Relaxed structures from a DFT study of As substituting for Si at the coincidence interface of C54 TiSi2(001) with Si-terminated 3C-SiC(111)

They can include metastable forms and reference structures, such as a clean host or a free molecule. Learned potentials proposed many of the starting structures, and made any amorphous part.

A periodic cell (AsC28Si69Ti21), relaxed in r2SCAN with the first 23 atoms held:
119
Lattice="7.1153 4.1324 0 -7.1577 4.1324 0 -0.29 -1.2874 25.1803" pbc="T T T"
Si -1.06 2.913 21.237
Si 0.956 5.28 21.221
Si -0.024 -0.039 21.256
Si 2.013 2.316 21.264
Si -4.133 3.515 21.3
Si 4.022 4.667 21.301
Si -2.12 5.855 21.264
C 3.356 1.147 21.791
C 0.277 1.771 21.862
C -2.76 2.281 21.937
C -5.852 2.922 21.937
C 5.426 3.492 21.93
C 2.333 4.121 21.936
C -0.731 4.649 21.858
Ti -1.344 1.059 23.666
Si -1.376 4.418 23.725
Si 1.046 -0.406 23.824
Si 0.933 2.021 23.757
Si 5.71 2.688 23.832
Si -3.173 2.805 23.844
Si 2.775 3.618 23.831
Ti 0.907 5.341 23.764
Ti 3.352 1.139 23.972
Ti 0.039 4.474 0.614
Si -2.345 2.985 0.734
Ti -4.628 4.452 0.739
Ti 4.725 4.496 0.729
Si 0.101 1.738 0.772
Si 2.458 5.947 0.756
Si -0.013 7.216 0.79
Si 2.372 3.057 0.886
Si -2.29 5.905 0.889
Si -0.02 3.09 2.848
Ti 0.043 0.338 2.908
Si -2.295 1.72 2.906
Si 2.428 1.705 2.916
Si -4.787 3.086 2.908
Si 4.757 3.116 2.912
Ti -2.361 4.442 2.898
Ti 2.386 4.504 2.913
Si 0.052 5.851 2.86
Si -1.192 0.989 5.006
Ti -3.549 2.408 5.027
Ti 1.192 2.396 5.01
Si -5.903 3.771 5.043
Si -1.14 3.813 5.009
Si 3.59 3.778 5.032
Si -3.596 5.139 5.04
Si 1.144 5.139 5.047
Ti -1.194 6.513 5.007
Si 1.163 0.973 7.138
Ti -1.2 2.4 7.084
Si 1.187 3.774 7.145
Si 5.974 3.788 7.109
Si 3.5 5.142 7.116
Ti 3.566 2.4 7.186
Si -3.578 3.801 7.183
Si -1.26 5.133 7.163
Ti 1.119 6.522 7.234
Si 0.002 1.665 9.146
Si -2.43 2.969 9.216
Ti 4.669 4.408 9.19
Si 2.247 3.008 9.34
Ti -0.024 4.396 9.299
Si 2.377 5.78 9.325
Ti -4.78 4.438 9.408
Si -2.358 5.864 9.358
Si -0.2 7.315 9.378
Si -2.441 1.558 11.335
Si 3.171 2.002 11.348
Ti -2.286 4.271 11.377
As 0.629 0.416 11.497
Si -4.419 2.875 11.515
Si 0.013 3.032 11.452
Si 0.074 5.581 11.527
Ti 2.343 4.369 11.633
Ti 5.441 3.26 11.704
Si 2.062 2.322 13.663
Si -0.988 2.958 13.736
Si 4.119 4.741 13.675
Si -2.073 5.76 13.721
Si 0.097 -0.031 13.809
Si -4.085 3.488 13.772
Si 0.953 5.322 13.782
C 5.455 3.475 14.247
C 2.383 4.122 14.263
C 0.358 1.753 14.363
C -2.688 2.339 14.378
C -5.772 2.911 14.444
C -3.78 5.271 14.392
C -0.686 4.682 14.452
Si 5.425 3.494 16.204
Si 2.363 4.103 16.207
Si 0.341 1.74 16.257
Si -2.721 2.324 16.258
Si -5.79 2.914 16.3
Si -0.71 4.686 16.298
Si -3.777 5.275 16.264
C -1.364 1.129 16.847
C 3.723 2.926 16.834
C 1.692 0.556 16.896
C -4.422 1.721 16.87
C 0.67 3.51 16.864
C -2.415 4.094 16.889
C -0.384 6.464 16.88
Si -1.381 1.132 18.747
Si 3.711 2.918 18.748
Si 0.649 3.498 18.749
Si 1.688 0.556 18.777
Si -4.428 1.723 18.762
Si -2.429 4.093 18.769
Si -0.399 6.468 18.759
C -0.016 -0.031 19.377
C 2.005 2.341 19.367
C -1.067 2.904 19.352
C -4.121 3.48 19.393
C 4.044 4.674 19.395
C 0.974 5.276 19.362
C -2.083 5.873 19.367

A periodic cell (AsC28Si69Ti21), relaxed in r2SCAN with the first 23 atoms held:
119
Lattice="7.1153 4.1324 0 -7.1577 4.1324 0 -0.29 -1.2874 25.1803" pbc="T T T"
Si -1.06 2.913 21.237
Si 0.956 5.28 21.221
Si -0.024 -0.039 21.256
Si 2.013 2.316 21.264
Si -4.133 3.515 21.3
Si 4.022 4.667 21.301
Si -2.12 5.855 21.264
C 3.356 1.147 21.791
C 0.277 1.771 21.862
C -2.76 2.281 21.937
C -5.852 2.922 21.937
C 5.426 3.492 21.93
C 2.333 4.121 21.936
C -0.731 4.649 21.858
Ti -1.344 1.059 23.666
Si -1.376 4.418 23.725
Si 1.046 -0.406 23.824
Si 0.933 2.021 23.757
Si 5.71 2.688 23.832
Si -3.173 2.805 23.844
Si 2.775 3.618 23.831
Ti 0.907 5.341 23.764
Ti 3.352 1.139 23.972
Ti 0.05 4.486 0.62
Si -2.335 2.996 0.739
Ti -4.618 4.462 0.742
Ti 4.736 4.505 0.735
Si 0.112 1.749 0.776
Si 2.47 5.957 0.756
Si -0.004 7.228 0.797
Si 2.382 3.068 0.889
Si -2.28 5.915 0.893
Ti 0.064 0.353 2.917
Si -2.268 1.733 2.912
Si 2.449 1.718 2.918
Si -4.763 3.098 2.911
Si 0.002 3.103 2.857
Si 4.784 3.127 2.921
Ti -2.337 4.454 2.908
Ti 2.409 4.516 2.92
Si 0.073 5.864 2.869
Si -1.169 1.012 5.021
Ti -3.52 2.428 5.03
Ti 1.223 2.415 5.019
Si -5.868 3.792 5.042
Si -1.109 3.83 5.027
Si 3.623 3.801 5.04
Si -3.567 5.169 5.04
Ti -1.16 6.539 5.026
Si 1.175 5.157 5.053
Si 1.203 0.986 7.146
Ti -1.159 2.409 7.119
Si 6.014 3.816 7.145
Si 3.539 5.167 7.127
Ti 3.608 2.432 7.197
Si -3.554 3.834 7.159
Si 1.234 3.797 7.15
Si -1.24 5.155 7.179
Ti 1.156 6.547 7.227
Si 0.131 1.788 9.179
Si -2.399 3.071 9.184
Ti 4.728 4.465 9.211
Ti 0.021 4.437 9.297
Si 2.408 5.823 9.292
Si 2.334 3.07 9.355
Ti -4.737 4.471 9.387
Si -2.344 5.918 9.391
Si -0.154 7.234 9.431
Si 0.566 0.496 11.271
As -2.462 1.576 11.39
Si 3.065 1.973 11.407
Si 0.066 3.067 11.437
Ti -2.279 4.295 11.388
Si -4.537 2.985 11.477
Si 0.084 5.642 11.521
Ti 2.341 4.436 11.589
Ti 5.411 3.252 11.735
Si 0.06 -0.044 13.702
Si 2.064 2.292 13.668
Si -1 2.968 13.715
Si 4.075 4.723 13.732
Si -2.09 5.74 13.727
Si -4.099 3.492 13.759
Si 0.941 5.315 13.78
C 5.428 3.47 14.237
C 0.343 1.733 14.318
C 2.355 4.103 14.272
C -2.705 2.332 14.373
C -5.797 2.917 14.412
C -3.787 5.255 14.418
C -0.694 4.68 14.454
Si 0.331 1.726 16.23
Si 5.414 3.489 16.198
Si 2.347 4.094 16.215
Si -2.733 2.322 16.254
Si -5.807 2.916 16.278
Si -0.718 4.68 16.297
Si -3.784 5.266 16.276
C -1.374 1.125 16.836
C 3.714 2.922 16.837
C 1.679 0.551 16.89
C -4.438 1.721 16.86
C 0.656 3.496 16.858
C -2.421 4.088 16.893
C -0.394 6.461 16.873
Si -1.386 1.129 18.742
Si 3.706 2.916 18.748
Si 0.641 3.49 18.746
Si 1.679 0.553 18.773
Si -4.437 1.722 18.756
Si -2.433 4.089 18.771
Si -0.405 6.466 18.754
C -0.022 -0.034 19.375
C 2 2.337 19.366
C -1.072 2.9 19.352
C -4.127 3.478 19.391
C 4.038 4.673 19.392
C 0.968 5.272 19.358
C -2.087 5.871 19.367

A slab (AsC28Si69Ti21, net moment 3.4 μB), relaxed in r2SCAN with the first 23 atoms held:
119
Lattice="7.1153 4.1324 0 -7.1577 4.1324 0 0 0 36.32" pbc="T T F"
Si 2.013 2.316 14.02
Si -1.06 2.913 13.993
Si 0.956 5.28 13.977
Si -2.12 5.855 14.02
Si -0.066 8.226 14.012
Si -4.133 3.515 14.056
Si 4.022 4.667 14.057
C -3.802 5.279 14.547
C 0.277 1.771 14.618
C -0.731 4.649 14.614
C -2.76 2.281 14.693
C 5.426 3.492 14.686
C 2.333 4.121 14.692
C 1.263 7.054 14.693
Ti -1.344 1.059 16.422
Si 0.933 2.021 16.514
Si -1.376 4.418 16.481
Ti 0.907 5.341 16.52
Si -3.173 2.805 16.6
Si 2.775 3.618 16.587
Si -6.112 3.726 16.58
Si -1.448 6.82 16.588
Ti -3.806 5.271 16.728
As 3.7 2.911 4.622
Si -1.055 2.913 6.43
Si 2.133 2.36 6.482
Si -4.114 3.506 6.51
Si 4.005 4.548 6.482
Si 0.982 5.266 6.512
Si -2.192 5.953 6.479
Si -0.069 8.215 6.517
C 0.357 1.753 7.003
C -2.756 2.261 7.006
C -0.775 4.716 7.003
C 1.303 7.042 7.101
C 5.419 3.512 7.193
C 2.312 4.102 7.193
C -3.79 5.244 7.191
Si 0.322 1.738 8.956
Si -2.754 2.297 8.956
Si 5.407 3.503 9.04
Si 2.323 4.098 9.042
Si -0.751 4.692 8.954
Si -3.793 5.258 9.041
Si 1.303 7.042 9.003
C -1.379 1.148 9.603
C 3.697 2.911 9.645
C 0.61 3.508 9.598
C -2.427 4.072 9.603
C -5.497 4.682 9.628
C 2.672 5.865 9.627
C -0.391 6.443 9.62
Si -1.391 1.143 11.501
Si 3.695 2.908 11.523
Si 0.615 3.495 11.493
Si -2.434 4.084 11.505
Si -5.493 4.685 11.519
Si 2.678 5.865 11.514
Si -0.401 6.45 11.503
C 1.98 2.338 12.12
C -1.083 2.905 12.118
C -4.131 3.487 12.143
C 0.969 5.27 12.117
C -2.088 5.862 12.12
C -0.074 8.226 12.125
C 4.035 4.675 12.152
Ti -0.23 3.203 18.559
Si -0.166 0.468 18.718
Si -2.61 1.713 18.679
Ti -4.9 3.178 18.683
Ti 4.454 3.22 18.677
Si 2.184 4.674 18.693
Si -0.291 5.938 18.739
Si 2.101 1.777 18.828
Si -2.561 4.63 18.83
Si -0.264 1.816 20.806
Si -0.19 4.578 20.811
Ti -2.598 3.167 20.851
Ti 2.146 3.231 20.855
Si -4.972 4.564 20.865
Si 4.58 4.581 20.86
Si 2.089 5.946 20.857
Si -2.637 5.972 20.864
Ti -0.246 7.334 20.859
Ti 0.972 1.144 22.971
Si -1.361 2.546 22.99
Si 3.367 2.529 22.974
Si -3.817 3.867 22.984
Si 0.912 3.854 22.994
Si 5.689 3.875 22.975
Ti -1.419 5.254 22.968
Ti 3.334 5.269 22.982
Si 0.982 6.652 22.975
Ti -1.399 1.123 25.101
Si -3.758 2.524 25.128
Si -6.193 3.853 25.085
Si -1.486 3.881 25.15
Si 3.302 3.871 25.088
Ti -3.796 5.274 25.101
Ti 0.937 5.266 25.116
Si -1.39 6.654 25.099
Si 1.021 2.524 25.154
Si -0.013 0.631 27.176
Ti 4.494 3.155 27.187
Si 2.113 4.559 27.236
Si -0.332 5.886 27.239
Si -2.583 1.742 27.252
Si 2.195 1.757 27.334
Ti -4.976 3.189 27.277
Ti -0.254 3.21 27.29
Si -2.697 4.593 27.333
Si 0.16 7.464 29.095
Si 2.416 5.774 29.281
Ti -1.847 5.919 29.341
Ti -2.454 3.038 29.365
Ti 2.239 3.204 29.38
Si 4.67 4.51 29.404
Si -0.109 1.752 29.472
Si -0.054 4.142 29.796

A slab (AsC28Si69Ti21, net moment 1 μB), relaxed in r2SCAN with the first 23 atoms held:
119
Lattice="7.1153 4.1324 0 -7.1577 4.1324 0 0 0 36.32" pbc="T T F"
Si 2.013 2.316 14.02
Si -1.06 2.913 13.993
Si 0.956 5.28 13.977
Si -2.12 5.855 14.02
Si -0.066 8.226 14.012
Si -4.133 3.515 14.056
Si 4.022 4.667 14.057
C -3.802 5.279 14.547
C 0.277 1.771 14.618
C -0.731 4.649 14.614
C -2.76 2.281 14.693
C 5.426 3.492 14.686
C 2.333 4.121 14.692
C 1.263 7.054 14.693
Ti -1.344 1.059 16.422
Si 0.933 2.021 16.514
Si -1.376 4.418 16.481
Ti 0.907 5.341 16.52
Si -3.173 2.805 16.6
Si 2.775 3.618 16.587
Si -6.112 3.726 16.58
Si -1.448 6.82 16.588
Ti -3.806 5.271 16.728
Si 2.005 2.318 6.502
Si -1.057 2.916 6.505
Si -4.112 3.499 6.5
Si 4.035 4.677 6.502
Si 0.968 5.273 6.504
Si -2.089 5.854 6.5
Si -0.063 8.226 6.504
C 0.304 1.733 7.103
C -2.753 2.316 7.102
C 5.397 3.494 7.098
C 2.332 4.092 7.1
C -0.728 4.682 7.11
C -3.79 5.271 7.102
C 1.301 7.046 7.101
Si 0.304 1.729 9.001
Si -2.756 2.318 8.999
Si 5.394 3.498 8.995
Si 2.331 4.09 8.998
Si -0.733 4.682 9.003
Si -3.792 5.273 8.999
Si 1.302 7.044 9
C -1.395 1.134 9.617
C 3.695 2.912 9.617
C 0.629 3.503 9.615
C -2.433 4.091 9.619
C -5.487 4.682 9.622
C 2.664 5.857 9.62
C -0.396 6.454 9.614
Si -1.398 1.134 11.507
Si 3.695 2.909 11.511
Si 0.625 3.494 11.501
Si -2.439 4.093 11.512
Si -5.484 4.684 11.516
Si 2.671 5.859 11.512
Si -0.405 6.46 11.501
C 1.986 2.336 12.121
C -1.083 2.905 12.113
C -4.131 3.482 12.143
C 0.964 5.272 12.117
C -2.089 5.87 12.121
C -0.07 8.229 12.126
C 4.029 4.672 12.152
Ti -0.229 3.203 18.558
Si -0.166 0.467 18.715
Si -2.61 1.713 18.679
Ti -4.899 3.179 18.683
Ti 4.455 3.22 18.679
Si 2.185 4.674 18.693
Si -0.288 5.941 18.738
Si 2.101 1.777 18.828
Si -2.561 4.631 18.831
Si -0.263 1.813 20.803
Si -0.192 4.582 20.808
Ti -2.598 3.167 20.851
Ti 2.151 3.231 20.854
Si -4.969 4.566 20.864
Si 4.582 4.583 20.862
Si 2.092 5.945 20.857
Si -2.634 5.97 20.867
Ti -0.245 7.336 20.857
Ti 0.972 1.144 22.973
Si -1.36 2.539 22.979
Si 3.367 2.525 22.978
Si -3.817 3.871 22.985
Si 0.918 3.868 22.975
Si 5.69 3.871 22.974
Ti -1.415 5.254 22.978
Ti 3.336 5.269 22.988
Si 0.987 6.662 22.968
Ti -1.408 1.12 25.1
Si -3.74 2.535 25.127
Si 0.969 2.556 25.117
Si -1.448 3.847 25.14
Si -6.187 3.856 25.086
Si 3.309 3.87 25.095
Ti -3.78 5.273 25.109
Ti 0.946 5.274 25.099
Si -1.39 6.652 25.112
Si -0.078 0.573 27.157
Si 2.101 1.797 27.224
Ti 4.459 3.121 27.217
Si 2.109 4.559 27.209
Si -0.308 5.917 27.216
Si -2.597 1.722 27.257
Ti -4.939 3.229 27.289
Si -2.575 4.58 27.289
Ti -0.234 3.222 27.37
Si 0.266 7.402 29.077
Si -4.126 4.931 29.246
Si 2.538 5.747 29.217
Ti -2.429 2.993 29.383
Ti 2.223 3.207 29.365
Ti -1.725 5.89 29.392
Si -0.099 1.653 29.464
Si 4.712 4.442 29.457
As -0.124 4 30.099

A slab (AsC28Si69Ti21, net moment 1 μB), relaxed in r2SCAN with the first 23 atoms held:
119
Lattice="7.1153 4.1324 0 -7.1577 4.1324 0 0 0 36.32" pbc="T T F"
Si 2.013 2.316 14.02
Si -1.06 2.913 13.993
Si 0.956 5.28 13.977
Si -2.12 5.855 14.02
Si -0.066 8.226 14.012
Si -4.133 3.515 14.056
Si 4.022 4.667 14.057
C -3.802 5.279 14.547
C 0.277 1.771 14.618
C -0.731 4.649 14.614
C -2.76 2.281 14.693
C 5.426 3.492 14.686
C 2.333 4.121 14.692
C 1.263 7.054 14.693
Ti -1.344 1.059 16.422
Si 0.933 2.021 16.514
Si -1.376 4.418 16.481
Ti 0.907 5.341 16.52
Si -3.173 2.805 16.6
Si 2.775 3.618 16.587
Si -6.112 3.726 16.58
Si -1.448 6.82 16.588
Ti -3.806 5.271 16.728
Si 2.006 2.318 6.502
Si -1.057 2.916 6.505
Si -4.112 3.499 6.5
Si 4.035 4.677 6.502
Si 0.969 5.273 6.504
Si -2.089 5.854 6.5
Si -0.063 8.226 6.504
C 0.304 1.733 7.104
C -2.753 2.316 7.103
C 5.397 3.494 7.098
C 2.332 4.092 7.1
C -0.728 4.682 7.11
C -3.79 5.271 7.102
C 1.302 7.046 7.101
Si 0.304 1.729 9.001
Si -2.756 2.318 8.999
Si 5.394 3.498 8.995
Si 2.331 4.09 8.998
Si -0.733 4.682 9.003
Si -3.792 5.273 8.999
Si 1.302 7.044 9
C -1.395 1.134 9.617
C 3.695 2.912 9.617
C 0.629 3.503 9.615
C -2.433 4.091 9.619
C -5.487 4.682 9.622
C 2.664 5.857 9.62
C -0.396 6.454 9.615
Si -1.398 1.135 11.507
Si 3.695 2.909 11.511
Si 0.625 3.494 11.501
Si -2.439 4.093 11.512
Si -5.484 4.684 11.516
Si 2.671 5.859 11.512
Si -0.405 6.46 11.501
C 1.986 2.336 12.121
C -1.083 2.905 12.113
C -4.131 3.482 12.143
C 0.964 5.272 12.117
C -2.089 5.87 12.121
C -0.07 8.229 12.126
C 4.029 4.672 12.152
Ti -0.229 3.204 18.557
Si -0.165 0.468 18.716
Si -2.611 1.714 18.68
Ti -4.899 3.179 18.683
Ti 4.455 3.221 18.68
Si 2.185 4.675 18.693
Si -0.289 5.941 18.739
Si 2.101 1.778 18.828
Si -2.561 4.631 18.831
Si -0.264 1.816 20.801
Si -0.192 4.582 20.808
Ti -2.601 3.168 20.85
Ti 2.149 3.232 20.854
Si -4.971 4.567 20.863
Si 4.58 4.585 20.863
Si 2.091 5.944 20.858
Si -2.634 5.971 20.867
Ti -0.245 7.336 20.859
Ti 0.968 1.139 22.968
Si -1.361 2.542 22.974
Si 3.361 2.52 22.974
Si -3.824 3.87 22.987
Si 0.921 3.87 22.979
Si 5.692 3.869 22.973
Ti -1.417 5.253 22.977
Ti 3.335 5.275 22.992
Si 0.987 6.66 22.973
Ti -1.41 1.13 25.087
Si -3.753 2.547 25.143
Si 0.973 2.55 25.102
Si -1.466 3.842 25.139
Si -6.2 3.856 25.102
Si 3.315 3.866 25.082
Ti -3.785 5.272 25.11
Ti 0.942 5.271 25.111
Si -1.38 6.653 25.103
Si -0.079 0.584 27.133
Si 2.106 1.796 27.217
Ti 4.491 3.139 27.189
Si 2.143 4.565 27.207
Si -0.342 5.858 27.247
Si -2.594 1.719 27.283
Ti -4.975 3.193 27.342
Ti -0.236 3.19 27.347
Si -2.584 4.59 27.304
Si 0.14 7.427 29.013
Ti 2.236 3.189 29.336
Si -4.155 4.9 29.259
Si 2.401 5.721 29.311
Ti -2.423 3.025 29.412
Si 4.522 4.48 29.462
Ti -1.898 6.056 29.457
As -0.069 2.127 29.833
Si 0.019 4.512 29.794

A slab (AsC28Si69Ti21, net moment 1 μB), relaxed in r2SCAN with the first 23 atoms held:
119
Lattice="7.1153 4.1324 0 -7.1577 4.1324 0 0 0 36.32" pbc="T T F"
Si 2.013 2.316 14.02
Si -1.06 2.913 13.993
Si 0.956 5.28 13.977
Si -2.12 5.855 14.02
Si -0.066 8.226 14.012
Si -4.133 3.515 14.056
Si 4.022 4.667 14.057
C -3.802 5.279 14.547
C 0.277 1.771 14.618
C -0.731 4.649 14.614
C -2.76 2.281 14.693
C 5.426 3.492 14.686
C 2.333 4.121 14.692
C 1.263 7.054 14.693
Ti -1.344 1.059 16.422
Si 0.933 2.021 16.514
Si -1.376 4.418 16.481
Ti 0.907 5.341 16.52
Si -3.173 2.805 16.6
Si 2.775 3.618 16.587
Si -6.112 3.726 16.58
Si -1.448 6.82 16.588
Ti -3.806 5.271 16.728
Si 2.006 2.318 6.502
Si -1.057 2.916 6.505
Si -4.112 3.499 6.5
Si 4.035 4.677 6.502
Si 0.969 5.273 6.504
Si -2.089 5.854 6.5
Si -0.063 8.226 6.504
C 0.304 1.733 7.103
C -2.753 2.316 7.103
C 5.397 3.494 7.098
C 2.332 4.092 7.1
C -0.728 4.682 7.11
C -3.79 5.271 7.102
C 1.302 7.046 7.101
Si 0.304 1.729 9.001
Si -2.756 2.318 8.999
Si 5.394 3.498 8.995
Si 2.331 4.09 8.998
Si -0.733 4.682 9.003
Si -3.792 5.273 8.999
Si 1.302 7.044 9
C -1.395 1.134 9.617
C 3.695 2.912 9.617
C 0.629 3.503 9.615
C -2.433 4.091 9.619
C -5.487 4.682 9.622
C 2.664 5.857 9.62
C -0.396 6.454 9.615
Si -1.398 1.135 11.507
Si 3.695 2.909 11.511
Si 0.625 3.494 11.501
Si -2.439 4.093 11.512
Si -5.484 4.684 11.516
Si 2.671 5.859 11.512
Si -0.405 6.46 11.501
C 1.986 2.336 12.121
C -1.083 2.905 12.113
C -4.131 3.482 12.143
C 0.964 5.272 12.117
C -2.089 5.87 12.121
C -0.07 8.229 12.126
C 4.029 4.672 12.152
Ti -0.231 3.202 18.557
Si -0.166 0.467 18.717
Si -2.612 1.713 18.68
Ti -4.9 3.178 18.683
Ti 4.454 3.22 18.679
Si 2.184 4.673 18.695
Si -0.289 5.94 18.739
Si 2.1 1.776 18.828
Si -2.562 4.63 18.831
Si -0.266 1.815 20.803
Si -0.193 4.579 20.806
Ti -2.601 3.167 20.852
Ti 2.147 3.23 20.855
Si -4.971 4.565 20.863
Si 4.581 4.583 20.864
Si 2.089 5.944 20.858
Si -2.637 5.971 20.865
Ti -0.247 7.335 20.86
Ti 0.968 1.137 22.968
Si -1.366 2.539 22.982
Si 3.362 2.522 22.974
Si -3.823 3.868 22.989
Si 0.918 3.866 22.978
Si 5.686 3.87 22.978
Ti -1.416 5.254 22.97
Ti 3.332 5.274 22.99
Si 0.986 6.66 22.977
Ti -1.412 1.125 25.105
Si -3.772 2.541 25.144
Si 0.983 2.539 25.099
Si -6.198 3.846 25.104
Si -1.476 3.868 25.128
Si 3.321 3.869 25.084
Ti -3.792 5.274 25.11
Ti 0.933 5.269 25.11
Si -1.379 6.645 25.103
Si -0.057 0.625 27.17
Si 2.136 1.818 27.22
Ti 4.53 3.183 27.178
Si 2.135 4.553 27.208
Si -2.605 1.757 27.261
Ti -0.231 3.212 27.275
Si -2.601 4.607 27.279
Si -0.329 5.876 27.262
Ti -4.979 3.219 27.356
Si 0.073 7.481 29.079
Si 2.383 5.68 29.286
Ti -2.532 3.038 29.384
Ti 2.187 3.16 29.359
Ti -1.916 5.971 29.413
Si -0.223 1.834 29.487
Si 4.598 4.483 29.463
As -4.248 4.884 29.564
Si -0.115 4.2 29.782

A slab (AsC28Si69Ti21, net moment 7 μB), relaxed in r2SCAN with the first 23 atoms held:
119
Lattice="7.1153 4.1324 0 -7.1577 4.1324 0 0 0 36.32" pbc="T T F"
Si 2.013 2.316 14.02
Si -1.06 2.913 13.993
Si 0.956 5.28 13.977
Si -2.12 5.855 14.02
Si -0.066 8.226 14.012
Si -4.133 3.515 14.056
Si 4.022 4.667 14.057
C -3.802 5.279 14.547
C 0.277 1.771 14.618
C -0.731 4.649 14.614
C -2.76 2.281 14.693
C 5.426 3.492 14.686
C 2.333 4.121 14.692
C 1.263 7.054 14.693
Ti -1.344 1.059 16.422
Si 0.933 2.021 16.514
Si -1.376 4.418 16.481
Ti 0.907 5.341 16.52
Si -3.173 2.805 16.6
Si 2.775 3.618 16.587
Si -6.112 3.726 16.58
Si -1.448 6.82 16.588
Ti -3.806 5.271 16.728
Si 2.005 2.319 6.498
Si -1.055 2.909 6.5
Si -4.116 3.5 6.498
Si 4.033 4.681 6.498
Si 0.971 5.271 6.499
Si -2.091 5.861 6.495
Si -0.061 8.222 6.5
C 0.308 1.728 7.106
C -2.754 2.319 7.104
C 5.396 3.499 7.101
C 2.334 4.09 7.103
C -0.729 4.681 7.102
C -3.789 5.272 7.103
C 1.302 7.042 7.105
Si 0.305 1.727 9.002
Si -2.756 2.319 9
Si 5.393 3.499 8.996
Si 2.332 4.089 8.999
Si -0.733 4.682 8.998
Si -3.791 5.273 9
Si 1.302 7.042 9.002
C -1.395 1.135 9.617
C 3.696 2.912 9.618
C 0.629 3.503 9.613
C -2.432 4.092 9.618
C -5.486 4.681 9.623
C 2.664 5.856 9.621
C -0.397 6.454 9.614
Si -1.398 1.135 11.507
Si 3.695 2.909 11.511
Si 0.625 3.495 11.5
Si -2.438 4.093 11.511
Si -5.484 4.683 11.517
Si 2.671 5.859 11.512
Si -0.405 6.46 11.5
C 1.986 2.336 12.121
C -1.083 2.905 12.113
C -4.131 3.482 12.143
C 0.964 5.272 12.117
C -2.089 5.87 12.121
C -0.07 8.229 12.125
C 4.029 4.672 12.152
Ti -0.231 3.203 18.558
Si -0.167 0.467 18.715
Si -2.612 1.713 18.679
Ti -4.9 3.179 18.683
Ti 4.454 3.22 18.679
Si 2.184 4.674 18.693
Si -0.29 5.94 18.738
Si 2.1 1.777 18.828
Si -2.562 4.631 18.831
Si -0.266 1.813 20.803
Si -0.195 4.582 20.808
Ti -2.601 3.167 20.85
Ti 2.147 3.231 20.854
Si -4.973 4.566 20.864
Si 4.579 4.583 20.862
Si 2.089 5.945 20.857
Si -2.637 5.97 20.867
Ti -0.248 7.336 20.857
Ti 0.968 1.144 22.973
Si -1.363 2.539 22.979
Si 3.363 2.524 22.977
Si -3.821 3.871 22.985
Si 0.914 3.867 22.974
Si 5.686 3.872 22.973
Ti -1.419 5.254 22.977
Ti 3.332 5.269 22.988
Si 0.983 6.662 22.968
Ti -1.414 1.121 25.1
Si -3.746 2.535 25.127
Si 0.964 2.556 25.116
Si -1.454 3.847 25.139
Si -6.193 3.855 25.086
Si 3.304 3.87 25.095
Ti -3.786 5.273 25.109
Ti 0.94 5.273 25.098
Si -1.396 6.653 25.112
Si -0.083 0.575 27.156
Si 2.097 1.798 27.224
Ti 4.454 3.123 27.217
Si 2.104 4.559 27.207
Si -0.313 5.918 27.215
Si -2.601 1.723 27.256
Ti -4.946 3.229 27.289
Si -2.581 4.581 27.289
Ti -0.24 3.223 27.368
Si 0.257 7.406 29.075
Si -4.13 4.932 29.246
Si 2.536 5.744 29.215
Ti -2.435 2.993 29.384
Ti 2.216 3.207 29.364
Ti -1.731 5.892 29.392
Si -0.103 1.657 29.463
Si 4.708 4.442 29.459
As -0.13 4.003 30.098
